Relaxed structures from a DFT study of Ge on Si's site next to a vacancy of Si in Si (Fd-3m)

They can include metastable forms and reference structures, such as a clean host or a free molecule. Learned potentials proposed many of the starting structures, and made any amorphous part.

A periodic cell (GeSi214, charge +2), relaxed in HSE06:
215
Lattice="16.3327 0 0 0 0 16.3327 0 -16.3327 0" pbc="T T T"
Si 6.131 -15.651 0.678
Ge 0.685 -15.646 0.683
Si 11.547 -15.648 0.681
Si 3.394 -12.937 0.686
Si 8.844 -12.927 0.678
Si 14.279 -12.899 0.68
Si 0.681 -10.2 0.678
Si 6.121 -10.21 0.679
Si 11.564 -10.2 0.678
Si 3.404 -7.487 0.678
Si 8.852 -7.48 0.679
Si 14.291 -7.49 0.679
Si 0.683 -4.784 0.681
Si 6.131 -4.767 0.678
Si 11.578 -4.754 0.689
Si 3.433 -2.052 0.68
Si 14.256 -2.076 0.722
Si 8.842 -2.04 0.679
Si 4.763 -14.296 2.033
Si 10.199 -14.282 2.047
Si 15.588 -14.283 2.045
Si 2.036 -11.569 2.033
Si 7.484 -11.567 2.039
Si 12.916 -11.553 2.048
Si 4.764 -8.848 2.039
Si 10.205 -8.843 2.04
Si 15.652 -8.845 2.042
Si 2.05 -6.132 2.047
Si 7.489 -6.126 2.04
Si 12.934 -6.124 2.035
Si 4.778 -3.415 2.048
Si 10.207 -3.397 2.035
Si 15.688 -3.395 2.033
Si 2.048 -0.743 2.045
Si 7.486 -0.679 2.042
Si 12.937 -0.643 2.032
Si 8.844 -15.65 3.402
Si 3.394 -15.643 3.392
Si 14.279 -15.649 3.43
Si 0.689 -12.937 3.392
Si 6.123 -12.929 3.4
Si 11.564 -12.925 3.404
Si 3.402 -10.209 3.4
Si 8.845 -10.205 3.401
Si 14.29 -10.203 3.402
Si 0.681 -7.487 3.401
Si 6.126 -7.487 3.401
Si 11.568 -7.484 3.401
Si 3.406 -4.767 3.404
Si 8.848 -4.763 3.401
Si 14.28 -4.756 3.394
Si 0.683 -2.052 3.43
Si 11.575 -2.051 3.394
Si 6.128 -2.041 3.402
Si 2.036 -14.296 4.76
Si 7.484 -14.29 4.762
Si 12.916 -14.281 4.775
Si 4.763 -11.569 4.76
Si 10.204 -11.565 4.764
Si 15.645 -11.574 4.755
Si 2.041 -8.848 4.762
Si 7.486 -8.846 4.762
Si 12.93 -8.844 4.763
Si 4.767 -6.127 4.764
Si 10.209 -6.122 4.762
Si 15.659 -6.118 4.756
Si 2.051 -3.415 4.775
Si 7.488 -3.402 4.763
Si 12.934 -3.397 4.762
Si 4.758 -0.686 4.755
Si 10.213 -0.673 4.756
Si 15.652 -0.679 4.772
Si 0.681 -15.651 6.128
Si 11.564 -15.651 6.128
Si 6.121 -15.65 6.119
Si 3.402 -12.929 6.12
Si 8.845 -12.928 6.123
Si 14.29 -12.927 6.126
Si 0.681 -10.21 6.119
Si 6.125 -10.207 6.122
Si 11.568 -10.205 6.124
Si 3.403 -7.487 6.123
Si 8.847 -7.485 6.123
Si 14.289 -7.48 6.12
Si 0.681 -4.767 6.128
Si 6.126 -4.764 6.124
Si 11.569 -4.763 6.123
Si 3.404 -2.041 6.126
Si 8.851 -2.042 6.12
Si 14.291 -2.04 6.128
Si 4.764 -14.29 7.481
Si 10.205 -14.289 7.486
Si 15.652 -14.287 7.484
Si 2.041 -11.567 7.481
Si 7.486 -11.567 7.483
Si 12.93 -11.566 7.485
Si 4.765 -8.846 7.483
Si 10.208 -8.845 7.484
Si 15.652 -8.845 7.484
Si 2.042 -6.126 7.486
Si 7.486 -6.124 7.484
Si 12.931 -6.123 7.484
Si 4.766 -3.402 7.485
Si 10.208 -3.401 7.484
Si 15.652 -3.404 7.484
Si 2.044 -0.679 7.484
Si 7.487 -0.679 7.484
Si 12.928 -0.679 7.484
Si 3.404 -15.65 8.842
Si 14.291 -15.65 8.839
Si 8.852 -15.649 8.849
Si 0.681 -12.927 8.842
Si 6.126 -12.928 8.842
Si 11.568 -12.927 8.845
Si 3.403 -10.205 8.842
Si 8.847 -10.206 8.844
Si 14.289 -10.209 8.849
Si 0.682 -7.48 8.849
Si 6.125 -7.485 8.844
Si 11.569 -7.485 8.844
Si 3.404 -4.763 8.845
Si 8.846 -4.763 8.844
Si 14.291 -4.762 8.844
Si 0.681 -2.041 8.839
Si 6.122 -2.042 8.849
Si 11.569 -2.04 8.844
Si 2.05 -14.282 10.197
Si 7.489 -14.289 10.203
Si 12.934 -14.293 10.205
Si 4.767 -11.565 10.202
Si 10.209 -11.567 10.206
Si 15.659 -11.573 10.211
Si 2.042 -8.843 10.203
Si 7.486 -8.845 10.205
Si 12.931 -8.845 10.205
Si 4.764 -6.122 10.206
Si 10.207 -6.125 10.204
Si 15.647 -6.116 10.213
Si 2.038 -3.397 10.205
Si 7.486 -3.401 10.205
Si 12.924 -3.407 10.2
Si 4.759 -0.673 10.211
Si 10.216 -0.685 10.213
Si 15.653 -0.679 10.195
Si 0.683 -15.648 11.545
Si 14.291 -2.04 11.548
Si 6.131 -15.651 11.562
Si 11.578 -15.64 11.575
Si 3.406 -12.925 11.562
Si 8.848 -12.927 11.565
Si 14.28 -12.934 11.572
Si 0.681 -10.2 11.562
Si 6.126 -10.205 11.565
Si 11.569 -10.206 11.566
Si 3.404 -7.484 11.565
Si 8.846 -7.485 11.566
Si 14.291 -7.485 11.567
Si 0.692 -4.753 11.576
Si 6.125 -4.763 11.566
Si 11.567 -4.764 11.565
Si 3.397 -2.051 11.573
Si 8.846 -2.04 11.567
Si 4.778 -14.281 12.913
Si 10.207 -14.293 12.932
Si 15.688 -14.296 12.934
Si 2.051 -11.553 12.913
Si 7.488 -11.566 12.927
Si 12.934 -11.566 12.932
Si 4.766 -8.844 12.927
Si 10.208 -8.845 12.928
Si 15.652 -8.845 12.925
Si 2.038 -6.124 12.932
Si 7.486 -6.123 12.928
Si 12.924 -6.129 12.921
Si 4.765 -3.397 12.932
Si 10.203 -3.407 12.921
Si 15.62 -3.388 12.94
Si 7.487 -0.679 12.925
Si 12.943 -0.711 12.94
Si 2.035 -0.643 12.935
Si 8.842 -15.65 14.288
Si 3.433 -15.649 14.277
Si 14.255 -15.607 14.252
Si 0.683 -12.899 14.277
Si 6.128 -12.927 14.287
Si 11.575 -12.934 14.278
Si 3.404 -10.203 14.287
Si 8.851 -10.209 14.287
Si 14.291 -10.201 14.288
Si 0.681 -7.49 14.288
Si 6.122 -7.48 14.287
Si 11.569 -7.485 14.289
Si 3.397 -4.756 14.278
Si 8.846 -4.762 14.289
Si 14.291 -4.781 14.288
Si 0.724 -2.075 14.254
Si 6.131 -2.04 14.288
Si 11.55 -2.04 14.289
Si 2.048 -14.284 15.586
Si 7.486 -14.287 15.649
Si 4.758 -11.573 15.642
Si 15.652 -11.556 15.65
Si 2.044 -8.845 15.649
Si 7.487 -8.845 15.65
Si 12.928 -8.845 15.65
Si 10.216 -6.116 15.644
Si 7.487 -3.404 15.65
Si 12.943 -3.389 15.617
Si 4.775 -0.679 15.65
Si 12.937 -14.296 15.685
Si 10.213 -11.573 15.656
Si 4.759 -6.118 15.656
Si 15.653 -6.134 15.65
Si 2.035 -3.394 15.685
Si 10.197 -0.679 15.65

A periodic cell (GeSi214, charge +1, net moment 1 μB), relaxed in HSE06:
215
Lattice="16.3327 0 0 0 0 16.3327 0 -16.3327 0" pbc="T T T"
Si 3.41 -2.018 0.647
Si 6.135 -15.653 0.679
Si 11.557 -15.649 0.683
Si 3.376 -12.98 0.71
Si 8.847 -12.926 0.682
Si 14.279 -12.922 0.694
Si 0.681 -10.214 0.686
Si 6.108 -10.225 0.686
Si 11.563 -10.199 0.684
Si 3.402 -7.489 0.68
Si 8.838 -7.483 0.682
Si 14.295 -7.488 0.683
Si 0.685 -4.767 0.676
Si 6.119 -4.756 0.673
Si 11.574 -4.76 0.69
Si 8.848 -2.044 0.681
Si 14.269 -2.053 0.756
Si 2.03 -0.543 1.853
Si 10.203 -14.285 2.048
Si 15.619 -14.287 2.045
Si 2.034 -11.579 2.047
Si 7.49 -11.563 2.045
Si 4.758 -8.851 2.043
Si 10.205 -8.835 2.046
Si 15.654 -8.848 2.045
Si 2.043 -6.126 2.04
Si 7.477 -6.118 2.042
Si 12.939 -6.121 2.043
Si 4.758 -3.389 2.039
Si 10.207 -3.401 2.045
Si 7.492 -0.679 2.041
Si 4.794 -14.281 2.051
Si 12.917 -11.558 2.054
Si 15.67 -3.409 2.052
Si 12.905 -0.662 2.067
Si 0.682 -1.933 3.298
Si 3.376 -15.622 3.352
Si 8.847 -15.65 3.406
Si 14.279 -15.638 3.41
Si 0.667 -12.94 3.392
Si 6.14 -12.918 3.414
Si 11.561 -12.922 3.41
Si 3.4 -10.213 3.404
Si 8.846 -10.198 3.406
Si 14.288 -10.203 3.406
Si 0.682 -7.485 3.403
Si 6.117 -7.482 3.401
Si 11.571 -7.477 3.405
Si 8.842 -4.762 3.402
Si 14.296 -4.762 3.412
Si 3.397 -4.749 3.391
Si 6.122 -2.034 3.395
Si 11.558 -2.043 3.415
Si 2.037 -3.342 4.702
Si 4.74 -0.676 4.731
Si 15.655 -0.663 4.746
Si 2.034 -14.285 4.753
Si 7.49 -14.288 4.769
Si 12.917 -14.278 4.774
Si 4.764 -11.566 4.766
Si 10.202 -11.561 4.771
Si 15.645 -11.569 4.763
Si 2.04 -8.849 4.763
Si 7.48 -8.84 4.766
Si 12.93 -8.84 4.768
Si 4.756 -6.117 4.76
Si 10.207 -6.119 4.765
Si 15.657 -6.123 4.766
Si 7.482 -3.399 4.762
Si 12.933 -3.399 4.766
Si 10.203 -0.676 4.772
Si 0.681 -15.646 6.118
Si 6.108 -15.646 6.107
Si 11.563 -15.648 6.133
Si 3.4 -12.928 6.119
Si 8.846 -12.926 6.135
Si 14.288 -12.926 6.129
Si 0.678 -10.207 6.125
Si 6.122 -10.204 6.128
Si 11.569 -10.203 6.129
Si 3.4 -7.483 6.121
Si 8.846 -7.482 6.125
Si 14.294 -7.48 6.13
Si 6.122 -4.762 6.12
Si 11.57 -4.759 6.126
Si 0.684 -4.729 6.091
Si 3.396 -2.029 6.107
Si 8.843 -2.039 6.125
Si 14.301 -2.035 6.113
Si 4.758 -14.289 7.481
Si 10.205 -14.286 7.497
Si 15.654 -14.287 7.484
Si 2.04 -11.569 7.483
Si 7.48 -11.566 7.492
Si 12.93 -11.564 7.492
Si 4.76 -8.844 7.488
Si 10.206 -8.843 7.489
Si 15.652 -8.843 7.489
Si 2.04 -6.11 7.468
Si 7.485 -6.122 7.484
Si 12.93 -6.121 7.488
Si 4.758 -3.398 7.473
Si 10.209 -3.398 7.486
Si 15.655 -3.397 7.477
Si 2.04 -0.675 7.479
Si 7.476 -0.677 7.475
Si 12.938 -0.675 7.478
Si 3.402 -15.652 8.843
Si 8.838 -15.65 8.849
Si 14.295 -15.649 8.844
Si 0.682 -12.929 8.847
Si 6.117 -12.931 8.85
Si 3.4 -10.211 8.849
Si 8.846 -10.207 8.85
Si 0.685 -7.483 8.849
Si 6.126 -7.487 8.846
Si 11.57 -7.483 8.849
Si 3.404 -4.765 8.838
Si 8.849 -4.763 8.844
Si 14.298 -4.76 8.844
Si 0.685 -2.041 8.84
Si 6.124 -2.041 8.836
Si 11.578 -2.037 8.841
Si 11.571 -12.927 8.855
Si 14.294 -10.203 8.852
Si 2.043 -14.292 10.206
Si 7.477 -14.29 10.214
Si 12.939 -14.289 10.211
Si 4.756 -11.572 10.216
Si 10.207 -11.567 10.213
Si 15.657 -11.566 10.209
Si 2.04 -8.864 10.222
Si 7.485 -8.848 10.21
Si 12.93 -8.844 10.211
Si 4.763 -6.129 10.204
Si 10.209 -6.123 10.209
Si 15.653 -6.122 10.21
Si 2.046 -3.403 10.199
Si 7.487 -3.403 10.201
Si 12.934 -3.401 10.206
Si 4.769 -0.68 10.198
Si 10.215 -0.68 10.203
Si 15.658 -0.678 10.201
Si 0.685 -15.657 11.565
Si 6.119 -15.659 11.576
Si 11.574 -15.642 11.572
Si 3.397 -12.941 11.583
Si 8.842 -12.93 11.57
Si 14.296 -12.92 11.57
Si 0.684 -10.242 11.603
Si 6.122 -10.212 11.571
Si 11.57 -10.206 11.573
Si 3.404 -7.494 11.567
Si 8.849 -7.488 11.569
Si 14.298 -7.488 11.572
Si 0.693 -4.763 11.569
Si 6.13 -4.77 11.562
Si 11.576 -4.764 11.568
Si 3.421 -2.052 11.552
Si 8.855 -2.043 11.56
Si 14.3 -2.034 11.567
Si 4.758 -14.293 12.943
Si 10.207 -14.287 12.931
Si 15.67 -14.28 12.923
Si 7.482 -11.57 12.934
Si 12.933 -11.566 12.933
Si 4.758 -8.859 12.934
Si 15.655 -8.855 12.936
Si 10.209 -8.846 12.934
Si 2.046 -6.133 12.929
Si 7.487 -6.131 12.929
Si 12.934 -6.126 12.931
Si 4.775 -3.409 12.923
Si 10.211 -3.406 12.926
Si 15.645 -3.404 12.928
Si 2.073 -0.679 12.903
Si 7.498 -0.683 12.92
Si 12.932 -0.692 12.934
Si 2.037 -11.63 12.99
Si 3.41 -15.685 14.314
Si 8.848 -15.651 14.288
Si 14.269 -15.576 14.279
Si 6.122 -12.937 14.298
Si 11.558 -12.917 14.289
Si 3.396 -10.225 14.303
Si 8.843 -10.207 14.293
Si 14.301 -10.219 14.297
Si 0.685 -7.492 14.291
Si 6.124 -7.496 14.291
Si 11.578 -7.491 14.295
Si 3.421 -4.78 14.28
Si 8.855 -4.773 14.289
Si 14.3 -4.765 14.298
Si 0.763 -2.069 14.263
Si 6.154 -2.059 14.274
Si 11.565 -2.037 14.295
Si 0.682 -13.034 14.399
Si 7.498 -3.412 15.65
Si 12.932 -3.398 15.64
Ge 15.588 -0.764 15.568
Si 4.808 -0.7 15.632
Si 7.492 -14.291 15.653
Si 12.905 -14.266 15.67
Si 4.74 -11.601 15.656
Si 10.203 -11.56 15.656
Si 15.655 -11.586 15.669
Si 2.04 -8.853 15.657
Si 7.476 -8.857 15.655
Si 12.938 -8.854 15.657
Si 4.769 -6.134 15.652
Si 10.215 -6.129 15.652
Si 15.658 -6.131 15.654
Si 2.073 -3.429 15.654
Si 10.202 -0.678 15.654
Si 2.03 -14.48 15.789

A periodic cell (GeSi214, charge -1, net moment 1 μB), relaxed in HSE06:
215
Lattice="16.3327 0 0 0 0 16.3327 0 -16.3327 0" pbc="T T T"
Si 3.402 -1.979 0.64
Si 14.272 -2.012 0.641
Si 6.142 -15.652 0.68
Si 11.562 -15.653 0.679
Si 3.413 -12.988 0.715
Si 14.273 -12.964 0.699
Si 8.85 -12.924 0.682
Si 0.683 -10.235 0.688
Si 6.109 -10.221 0.688
Si 11.569 -10.205 0.683
Si 3.392 -7.485 0.68
Si 8.832 -7.486 0.679
Si 14.304 -7.485 0.679
Si 11.567 -4.769 0.673
Si 0.682 -4.733 0.67
Si 6.106 -4.748 0.672
Si 8.851 -2.048 0.677
Si 2.064 -0.307 1.678
Si 15.665 -14.4 1.932
Si 10.206 -14.29 2.042
Si 2.042 -11.602 2.048
Si 12.922 -11.576 2.045
Si 7.505 -11.55 2.046
Si 4.75 -8.85 2.042
Si 15.658 -8.855 2.04
Si 10.215 -8.829 2.041
Si 2.032 -6.109 2.03
Si 7.467 -6.116 2.036
Si 12.951 -6.106 2.035
Si 4.742 -3.365 2.024
Si 10.207 -3.41 2.04
Si 15.652 -3.338 2.001
Si 7.497 -0.681 2.04
Si 12.913 -0.693 2.038
Si 4.837 -14.258 2.074
Si 0.708 -1.818 3.174
Si 3.413 -15.617 3.344
Si 0.644 -12.992 3.34
Si 8.85 -15.65 3.408
Si 14.273 -15.633 3.368
Si 6.173 -12.902 3.43
Si 11.557 -12.924 3.408
Si 3.393 -10.219 3.403
Si 8.856 -10.186 3.408
Si 14.292 -10.216 3.399
Si 0.682 -7.48 3.397
Si 6.107 -7.478 3.399
Si 11.586 -7.47 3.398
Si 8.839 -4.764 3.398
Si 3.388 -4.73 3.381
Si 14.319 -4.728 3.385
Si 6.122 -2.034 3.394
Si 11.558 -2.042 3.404
Si 2.016 -3.276 4.635
Si 2.042 -14.284 4.73
Si 15.657 -11.596 4.736
Si 4.748 -0.666 4.73
Si 15.661 -0.648 4.701
Si 7.505 -14.286 4.782
Si 12.922 -14.287 4.756
Si 4.767 -11.564 4.768
Si 10.205 -11.559 4.773
Si 2.037 -8.848 4.761
Si 7.477 -8.835 4.764
Si 12.939 -8.843 4.761
Si 4.743 -6.105 4.754
Si 10.211 -6.12 4.759
Si 15.656 -6.106 4.751
Si 7.479 -3.4 4.759
Si 12.937 -3.395 4.754
Si 10.205 -0.681 4.77
Si 0.683 -15.644 6.097
Si 6.109 -15.644 6.111
Si 11.569 -15.649 6.127
Si 3.393 -12.93 6.113
Si 8.856 -12.924 6.146
Si 14.292 -12.933 6.116
Si 0.674 -10.22 6.112
Si 6.121 -10.201 6.131
Si 11.577 -10.203 6.129
Si 3.395 -7.478 6.12
Si 8.847 -7.481 6.122
Si 14.3 -7.476 6.12
Si 6.116 -4.759 6.119
Si 11.575 -4.758 6.117
Si 0.69 -4.697 6.056
Si 3.388 -2.023 6.09
Si 8.838 -2.039 6.125
Si 14.316 -2.026 6.087
Si 4.75 -14.29 7.482
Si 10.215 -14.291 7.503
Si 15.658 -14.292 7.477
Si 2.037 -11.571 7.484
Si 7.477 -11.568 7.497
Si 12.939 -11.571 7.489
Si 4.754 -8.842 7.49
Si 10.207 -8.846 7.486
Si 15.654 -8.85 7.482
Si 2.031 -6.096 7.456
Si 7.481 -6.121 7.481
Si 12.931 -6.123 7.482
Si 4.743 -3.395 7.466
Si 10.21 -3.399 7.48
Si 15.657 -3.391 7.466
Si 2.034 -0.673 7.471
Si 7.468 -0.677 7.477
Si 12.951 -0.676 7.468
Si 3.392 -15.653 8.847
Si 8.832 -15.653 8.846
Si 14.304 -15.653 8.847
Si 0.683 -7.486 8.846
Si 6.123 -7.486 8.846
Si 11.571 -7.486 8.846
Si 3.394 -4.759 8.839
Si 8.847 -4.763 8.841
Si 14.3 -4.761 8.835
Si 0.681 -2.037 8.842
Si 6.107 -2.039 8.838
Si 11.585 -2.04 8.831
Si 0.682 -12.936 8.852
Si 6.107 -12.933 8.854
Si 11.586 -12.934 8.862
Si 3.395 -10.212 8.854
Si 8.847 -10.21 8.851
Si 14.3 -10.212 8.856
Si 2.032 -14.302 10.223
Si 7.467 -14.296 10.216
Si 12.951 -14.297 10.226
Si 4.743 -11.578 10.227
Si 10.211 -11.574 10.212
Si 15.656 -11.581 10.226
Si 2.031 -8.876 10.237
Si 7.481 -8.851 10.211
Si 12.931 -8.85 10.209
Si 4.754 -6.13 10.202
Si 10.206 -6.127 10.205
Si 15.655 -6.122 10.21
Si 2.036 -3.401 10.21
Si 7.476 -3.405 10.195
Si 12.939 -3.402 10.203
Si 4.75 -0.683 10.211
Si 10.213 -0.681 10.188
Si 15.658 -0.682 10.218
Si 8.854 -2.048 11.545
Si 0.682 -15.662 11.599
Si 6.106 -15.66 11.584
Si 11.567 -15.659 11.563
Si 3.388 -12.951 11.602
Si 8.839 -12.934 11.568
Si 14.319 -12.947 11.605
Si 0.69 -10.276 11.635
Si 6.116 -10.213 11.573
Si 11.575 -10.215 11.574
Si 3.394 -7.493 11.573
Si 8.847 -7.491 11.569
Si 14.3 -7.497 11.571
Si 6.12 -4.771 11.561
Si 11.576 -4.77 11.562
Si 0.67 -4.749 11.583
Si 3.392 -2.041 11.58
Si 14.29 -2.042 11.576
Si 10.207 -14.292 12.923
Si 7.479 -11.573 12.932
Si 12.937 -11.579 12.937
Si 4.743 -8.866 12.938
Si 10.21 -8.852 12.933
Si 15.657 -8.866 12.942
Si 2.036 -6.122 12.931
Si 7.476 -6.138 12.928
Si 12.939 -6.13 12.93
Si 4.765 -3.408 12.924
Si 10.202 -3.414 12.918
Si 7.503 -0.686 12.91
Si 12.918 -0.685 12.932
Si 4.742 -14.308 12.967
Si 15.652 -14.331 12.994
Si 15.66 -3.37 12.962
Si 2.035 -0.696 12.967
Si 2.016 -11.697 13.056
Si 8.851 -15.655 14.284
Si 14.272 -15.692 14.321
Si 6.122 -12.938 14.298
Si 11.558 -12.928 14.291
Si 3.388 -10.242 14.309
Si 8.838 -10.207 14.293
Si 14.316 -10.245 14.306
Si 0.681 -7.49 14.295
Si 6.107 -7.494 14.293
Si 11.585 -7.502 14.292
Si 3.392 -4.752 14.292
Si 8.854 -4.787 14.284
Si 14.29 -4.756 14.29
Si 6.17 -2.069 14.263
Si 11.556 -2.052 14.28
Si 3.402 -15.692 14.353
Si 0.631 -1.97 14.362
Si 0.708 -13.158 14.514
Si 12.913 -14.294 15.639
Si 4.75 -6.121 15.649
Si 2.035 -3.366 15.636
Si 7.503 -3.422 15.646
Si 12.918 -3.4 15.647
Si 4.834 -0.711 15.621
Si 10.206 -0.685 15.647
Si 7.497 -14.292 15.651
Si 4.748 -11.602 15.666
Si 10.205 -11.562 15.651
Si 15.661 -11.631 15.684
Si 2.034 -8.861 15.659
Si 7.468 -8.855 15.655
Si 12.951 -8.864 15.656
Si 10.213 -6.144 15.651
Si 15.658 -6.114 15.65
Ge 15.758 -0.446 15.886
Si 2.064 -14.654 16.025

A periodic cell (GeSi214, charge -1, net moment 1 μB), relaxed in HSE06:
215
Lattice="16.3327 0 0 0 0 16.3327 0 -16.3327 0" pbc="T T T"
Si 0.724 -15.718 0.677
Si 6.117 -15.657 0.667
Si 11.606 -15.675 0.663
Si 14.315 -12.967 0.662
Si 3.405 -12.945 0.667
Si 8.857 -12.938 0.668
Si 0.684 -10.212 0.666
Si 6.123 -10.205 0.668
Si 11.576 -10.219 0.669
Si 3.387 -7.455 0.663
Si 8.842 -7.485 0.669
Si 14.294 -7.479 0.667
Si 11.583 -4.768 0.667
Si 0.648 -4.71 0.688
Si 6.094 -4.747 0.662
Si 14.352 -2.081 0.688
Si 3.343 -2.005 0.677
Si 8.85 -2.045 0.666
Si 4.773 -14.289 2.04
Si 10.231 -14.303 2.018
Si 15.672 -14.333 2.017
Si 2.048 -11.576 2.025
Si 7.494 -11.567 2.028
Si 12.942 -11.592 2.018
Si 10.206 -8.856 2.029
Si 4.759 -8.831 2.018
Si 15.654 -8.847 2.024
Si 2.03 -6.096 2.023
Si 7.469 -6.119 2.018
Si 12.928 -6.134 2.041
Si 4.729 -3.39 2.017
Si 10.214 -3.408 2.024
Si 7.486 -0.681 2.025
Si 12.966 -0.699 2.023
Si 15.623 -3.439 2.112
Si 2.076 -0.653 2.108
Si 8.859 -15.658 3.381
Si 14.303 -15.663 3.396
Si 3.433 -15.629 3.444
Si 0.692 -12.95 3.381
Si 6.135 -12.926 3.394
Si 11.577 -12.938 3.39
Si 3.404 -10.203 3.381
Si 8.85 -10.212 3.398
Si 14.297 -10.22 3.382
Si 0.676 -7.476 3.384
Si 6.123 -7.484 3.39
Si 11.565 -7.497 3.395
Si 3.398 -4.759 3.396
Si 8.842 -4.765 3.382
Si 14.266 -4.795 3.448
Si 11.586 -2.053 3.384
Si 0.684 -2.045 3.417
Si 6.112 -2.037 3.381
Si 15.66 -11.581 4.742
Si 2.041 -8.843 4.743
Si 7.48 -3.402 4.742
Si 10.219 -0.688 4.743
Si 2.05 -14.276 4.778
Si 7.502 -14.293 4.75
Si 12.938 -14.298 4.754
Si 4.769 -11.56 4.75
Si 10.215 -11.576 4.756
Si 12.932 -8.862 4.751
Si 7.486 -8.846 4.756
Si 4.764 -6.124 4.754
Si 10.199 -6.129 4.751
Si 15.65 -6.148 4.78
Si 2.045 -3.406 4.771
Si 12.914 -3.411 4.779
Si 4.786 -0.678 4.778
Si 15.656 -0.684 4.771
Si 11.571 -15.658 6.112
Si 0.687 -15.649 6.125
Si 6.151 -15.649 6.129
Si 3.412 -12.911 6.129
Si 8.856 -12.935 6.122
Si 14.298 -12.933 6.114
Si 0.684 -10.211 6.106
Si 6.127 -10.206 6.122
Si 11.574 -10.217 6.122
Si 3.403 -7.49 6.112
Si 8.845 -7.487 6.122
Si 14.289 -7.512 6.131
Si 0.682 -4.773 6.125
Si 6.129 -4.763 6.114
Si 11.55 -4.773 6.131
Si 3.412 -2.042 6.125
Si 8.851 -2.045 6.106
Si 14.289 -2.047 6.125
Si 4.778 -14.283 7.477
Si 10.217 -14.298 7.485
Si 15.656 -14.288 7.482
Si 2.045 -11.553 7.487
Si 7.491 -11.571 7.481
Si 12.938 -11.577 7.485
Si 10.21 -8.851 7.481
Si 15.655 -8.868 7.49
Si 4.764 -8.845 7.485
Si 2.045 -6.136 7.48
Si 7.484 -6.124 7.485
Si 12.923 -6.138 7.479
Si 4.774 -3.405 7.482
Si 10.193 -3.407 7.49
Si 15.654 -3.407 7.48
Si 2.049 -0.68 7.481
Si 7.509 -0.684 7.487
Si 12.926 -0.684 7.48
Si 14.292 -15.656 8.832
Si 3.416 -15.645 8.831
Si 0.69 -12.928 8.842
Si 11.579 -12.939 8.849
Si 8.851 -10.211 8.846
Si 0.681 -7.493 8.843
Si 6.122 -7.483 8.849
Si 3.406 -4.769 8.832
Si 14.288 -4.774 8.831
Si 0.685 -2.044 8.836
Si 6.133 -2.038 8.842
Si 11.569 -2.048 8.843
Si 8.866 -15.658 8.859
Si 6.134 -12.927 8.851
Si 3.404 -10.196 8.859
Si 14.298 -10.227 8.861
Si 11.567 -7.494 8.852
Si 8.834 -4.764 8.861
Si 2.05 -14.297 10.193
Si 7.494 -14.295 10.213
Si 12.943 -14.302 10.211
Si 4.767 -11.568 10.213
Si 10.215 -11.574 10.206
Si 15.661 -11.591 10.226
Si 12.935 -8.854 10.213
Si 2.041 -8.833 10.225
Si 7.487 -8.847 10.206
Si 4.759 -6.119 10.211
Si 10.207 -6.126 10.213
Si 15.652 -6.122 10.196
Si 2.058 -3.403 10.188
Si 7.471 -3.4 10.226
Si 12.94 -3.41 10.196
Si 4.764 -0.679 10.193
Si 10.228 -0.688 10.226
Si 15.659 -0.671 10.188
Si 0.724 -15.686 11.546
Si 0.664 -4.734 11.548
Si 14.328 -2.065 11.548
Si 3.376 -2.005 11.546
Si 6.12 -15.655 11.564
Si 11.609 -15.671 11.591
Si 14.311 -12.97 11.594
Si 3.406 -12.941 11.564
Si 8.861 -12.936 11.574
Si 0.685 -10.212 11.578
Si 6.125 -10.201 11.574
Si 11.576 -10.221 11.575
Si 3.391 -7.453 11.591
Si 8.841 -7.486 11.575
Si 14.297 -7.482 11.566
Si 6.092 -4.75 11.594
Si 11.58 -4.764 11.566
Si 8.849 -2.044 11.578
Si 15.696 -14.359 12.927
Si 4.735 -14.327 12.935
Si 10.23 -14.307 12.931
Si 2.046 -11.583 12.932
Si 7.486 -11.576 12.929
Si 12.946 -11.591 12.931
Si 4.755 -8.831 12.931
Si 10.214 -8.848 12.929
Si 15.656 -8.842 12.933
Si 2.013 -6.066 12.936
Si 7.471 -6.116 12.931
Si 12.96 -6.102 12.932
Si 4.702 -3.366 12.927
Si 10.219 -3.405 12.933
Si 15.763 -3.299 12.939
Si 7.479 -0.683 12.932
Si 12.995 -0.716 12.936
Ge 1.81 -0.919 13.033
Si 3.335 -15.727 14.238
Si 14.522 -15.879 14.316
Si 8.854 -15.66 14.288
Si 0.694 -12.964 14.289
Si 11.64 -13.001 14.297
Si 6.114 -12.948 14.277
Si 3.401 -10.207 14.288
Si 8.85 -10.211 14.29
Si 14.3 -10.217 14.289
Si 0.675 -7.463 14.29
Si 11.584 -7.478 14.281
Si 6.061 -7.421 14.297
Si 8.845 -4.762 14.289
Si 14.356 -4.706 14.251
Si 3.182 -4.539 14.316
Si 11.599 -2.054 14.29
Si 6.097 -2.035 14.289
Si 13.061 -14.421 15.623
Si 2.061 -14.332 15.642
Si 7.486 -14.296 15.643
Si 4.765 -11.576 15.643
Si 10.24 -11.602 15.638
Si 15.666 -11.588 15.639
Si 2.037 -8.836 15.641
Si 7.46 -8.821 15.638
Si 12.935 -8.85 15.644
Si 10.212 -6.126 15.644
Si 15.649 -6.095 15.65
Si 4.64 -6 15.623
Si 7.473 -3.395 15.639
Si 12.967 -3.413 15.65
Si 4.73 -0.668 15.642
Si 10.225 -0.692 15.641
Si 1.671 -3.044 15.672
Si 16.018 -1.058 15.672
